Relaxed crystal structures

IrZnGa2 (P42/mnm), relaxed in r2SCAN:
{"group": "P4_2/mnm", "cell": {"a": 6.586, "c": 6.472}, "sites": [["Ir", "4f", 0.3434, 0.3434, 0], ["Zn", "4c", 0, 0.5, 0], ["Ga", "8j", 0.1596, 0.1596, 0.2694]]}

IrZnGa2 (P42nm), relaxed in r2SCAN:
{"group": "P4_2nm", "cell": {"a": 6.433, "c": 6.845}, "sites": [["Ir", "4c", 0.3387, 0.3387, 0], ["Ga", "4b", 0, 0.5, 0.0108], ["Zn", "4c", 0.1493, 0.1493, 0.2603], ["Ga", "4c", 0.1568, 0.1568, 0.7305]]}

Rb4Zn6Ga4SnSb12 (I-43m), relaxed in r2SCAN:
{"group": "I-43m", "cell": {"a": 11.55}, "sites": [["Rb", "8c", 0.1849, 0.1849, 0.1849], ["Zn", "12d", 0.25, 0.5, 0], ["Ga", "8c", 0.3685, 0.3685, 0.3685], ["Sn", "2a", 0, 0, 0], ["Sb", "24g", 0.4113, 0.4113, 0.1433]]}

Cs4Zn6Ga4SnBi12 (I-43m), relaxed in r2SCAN:
{"group": "I-43m", "cell": {"a": 11.986}, "sites": [["Cs", "8c", 0.1845, 0.1845, 0.1845], ["Zn", "12d", 0.25, 0.5, 0], ["Ga", "8c", 0.3712, 0.3712, 0.3712], ["Sn", "2a", 0, 0, 0], ["Bi", "24g", 0.4097, 0.4097, 0.1433]]}

Rb4Zn6Ga4SiBi12 (I-43m), relaxed in r2SCAN:
{"group": "I-43m", "cell": {"a": 11.819}, "sites": [["Rb", "8c", 0.1835, 0.1835, 0.1835], ["Zn", "12d", 0.25, 0.5, 0], ["Ga", "8c", 0.3795, 0.3795, 0.3795], ["Si", "2a", 0, 0, 0], ["Bi", "24g", 0.4093, 0.4093, 0.1468]]}

Rb4Zn6Ga4SnBi12 (I-43m), no spin, relaxed in r2SCAN:
{"group": "I-43m", "cell": {"a": 11.914}, "sites": [["Rb", "8c", 0.1826, 0.1826, 0.1826], ["Zn", "12d", 0.25, 0.5, 0], ["Ga", "8c", 0.371, 0.371, 0.371], ["Sn", "2a", 0, 0, 0], ["Bi", "24g", 0.4091, 0.4091, 0.1438]]}

Rb4Zn6Ga4SnBi8Sb4 (I-42m), relaxed in r2SCAN:
{"group": "I-42m", "cell": {"a": 11.808, "c": 11.762}, "sites": [["Rb", "8i", 0.1853, 0.1853, 0.1801], ["Zn", "4d", 0, 0.5, 0.25], ["Zn", "8g", 0.2404, 0, 0.5], ["Ga", "8i", 0.3714, 0.3714, 0.3676], ["Sn", "2a", 0, 0, 0], ["Sb", "8i", 0.4134, 0.4134, 0.1456], ["Bi", "16j", 0.4065, 0.1426, 0.4096]]}

Cs4Zn6Ga3AlSnBi12 (R3m), no spin, relaxed in r2SCAN:
{"group": "R3m", "cell": {"a": 16.964, "c": 10.391}, "sites": [["Cs", "3a", 0, 0, 0.369], ["Cs", "9b", 0.1237, 0.8763, 0.8799], ["Zn", "18c", -0.0002, 0.7495, 0.5017], ["Al", "3a", 0, 0, 0.7417], ["Ga", "9b", 0.9144, 0.0856, 0.0876], ["Sn", "3a", 0, 0, 0.001], ["Bi", "9b", 0.911, 0.089, 0.643], ["Bi", "9b", 0.1844, 0.8156, 0.5509], ["Bi", "18c", 0.5423, 0.6381, 0.9064]]}
